Relaxed structures from a DFT study of a free-standing 1.55 nm diameter [110] nanowire of Al3Sc (Pm-3m); 64 atoms per repeat

They can include metastable forms, forms that only their symmetry keeps from distorting, and reference structures, such as a clean host or a free molecule. Many lattices were held, and may come from another functional.

A wire (48 Al and 16 Sc atoms), relaxed in PBEsol:
64
Lattice="5.7793 0 0 0 26.6 0 0 -13.3 23.0363" pbc="T F F"
Al 1.573 5.285 4.034
Al 4.206 5.285 4.034
Al 1.573 8.015 4.034
Al 4.206 8.015 4.034
Al 0 3.64 5.849
Al 0 9.66 5.849
Sc 2.89 3.761 5.987
Sc 0 6.65 5.974
Sc 2.89 9.539 5.987
Al 2.89 6.65 6.072
Al 1.426 2.208 7.84
Al 4.354 2.208 7.84
Al 1.426 11.092 7.84
Al 4.354 11.092 7.84
Al 1.411 5.162 7.962
Al 4.368 5.162 7.962
Al 1.411 8.138 7.962
Al 4.368 8.138 7.962
Al 2.89 0.755 9.962
Sc 0 0.962 9.981
Al 0 3.775 9.956
Sc 2.89 3.775 9.962
Sc 0 6.65 9.961
Al 2.89 6.65 9.964
Al 0 9.525 9.956
Sc 2.89 9.525 9.962
Sc 0 12.338 9.981
Al 2.89 12.545 9.962
Al 1.466 -0.326 12.026
Al 4.313 -0.326 12.026
Al 1.484 2.371 12.014
Al 4.296 2.371 12.014
Al 1.439 5.232 12.005
Al 4.34 5.232 12.005
Al 1.439 8.068 12.005
Al 4.34 8.068 12.005
Al 1.484 10.929 12.014
Al 4.296 10.929 12.014
Al 1.466 13.626 12.026
Al 4.313 13.626 12.026
Sc 2.89 3.803 14.033
Sc 0 6.65 14.043
Sc 2.89 9.497 14.033
Al 2.89 0.778 14.091
Sc 0 0.992 14.05
Al 0 3.789 14.098
Al 2.89 6.65 14.058
Al 0 9.511 14.098
Sc 0 12.308 14.05
Al 2.89 12.522 14.091
Al 1.419 5.194 16.101
Al 4.36 5.194 16.101
Al 1.419 8.106 16.101
Al 4.36 8.106 16.101
Al 1.446 2.281 16.19
Al 4.333 2.281 16.19
Al 1.446 11.019 16.19
Al 4.333 11.019 16.19
Al 0 3.69 18.038
Al 2.89 6.65 18.008
Al 0 9.61 18.038
Sc 2.89 3.845 18.11
Sc 2.89 9.455 18.11
Sc 0 6.65 18.161

A wire (48 Al and 16 Sc atoms), relaxed in r2SCAN:
64
Lattice="5.7793 0 0 0 26.6 0 0 -13.3 23.0363" pbc="T F F"
Al 1.585 5.295 4.024
Al 4.194 5.295 4.024
Al 1.585 8.006 4.024
Al 4.194 8.006 4.024
Al 0 3.648 5.83
Al 0 9.652 5.831
Sc 2.89 3.74 5.96
Sc 0 6.65 5.96
Sc 2.89 9.56 5.96
Al 2.89 6.65 6.062
Al 1.418 2.193 7.821
Al 4.361 2.193 7.821
Al 1.418 11.107 7.821
Al 4.361 11.107 7.821
Al 1.41 5.155 7.951
Al 4.369 5.155 7.951
Al 1.41 8.145 7.951
Al 4.369 8.145 7.951
Al 2.89 0.728 9.97
Sc 0 0.93 9.966
Al 0 3.763 9.957
Sc 2.89 3.758 9.954
Sc 0 6.65 9.962
Al 2.89 6.65 9.964
Al 0 9.537 9.957
Sc 2.89 9.542 9.954
Sc 0 12.37 9.966
Al 2.89 12.572 9.97
Al 1.476 -0.355 12.026
Al 4.303 -0.355 12.026
Al 1.486 2.343 12.013
Al 4.294 2.343 12.013
Al 1.443 5.225 12.008
Al 4.336 5.225 12.008
Al 1.443 8.075 12.008
Al 4.336 8.075 12.008
Al 1.486 10.957 12.013
Al 4.294 10.957 12.013
Al 1.476 13.655 12.026
Al 4.303 13.655 12.026
Sc 2.89 3.79 14.043
Sc 0 6.65 14.045
Sc 2.89 9.51 14.043
Al 2.89 0.764 14.074
Sc 0 0.963 14.063
Al 0 3.779 14.102
Al 2.89 6.65 14.074
Al 0 9.521 14.102
Sc 0 12.337 14.064
Al 2.89 12.536 14.075
Al 1.412 5.19 16.118
Al 4.367 5.19 16.118
Al 1.412 8.11 16.118
Al 4.367 8.11 16.118
Al 1.443 2.288 16.2
Al 4.336 2.288 16.2
Al 1.443 11.012 16.2
Al 4.336 11.012 16.2
Al 2.89 6.65 17.996
Al 0 3.673 18.052
Sc 2.89 3.836 18.148
Sc 2.89 9.464 18.148
Al 0 9.627 18.052
Sc 0 6.65 18.211
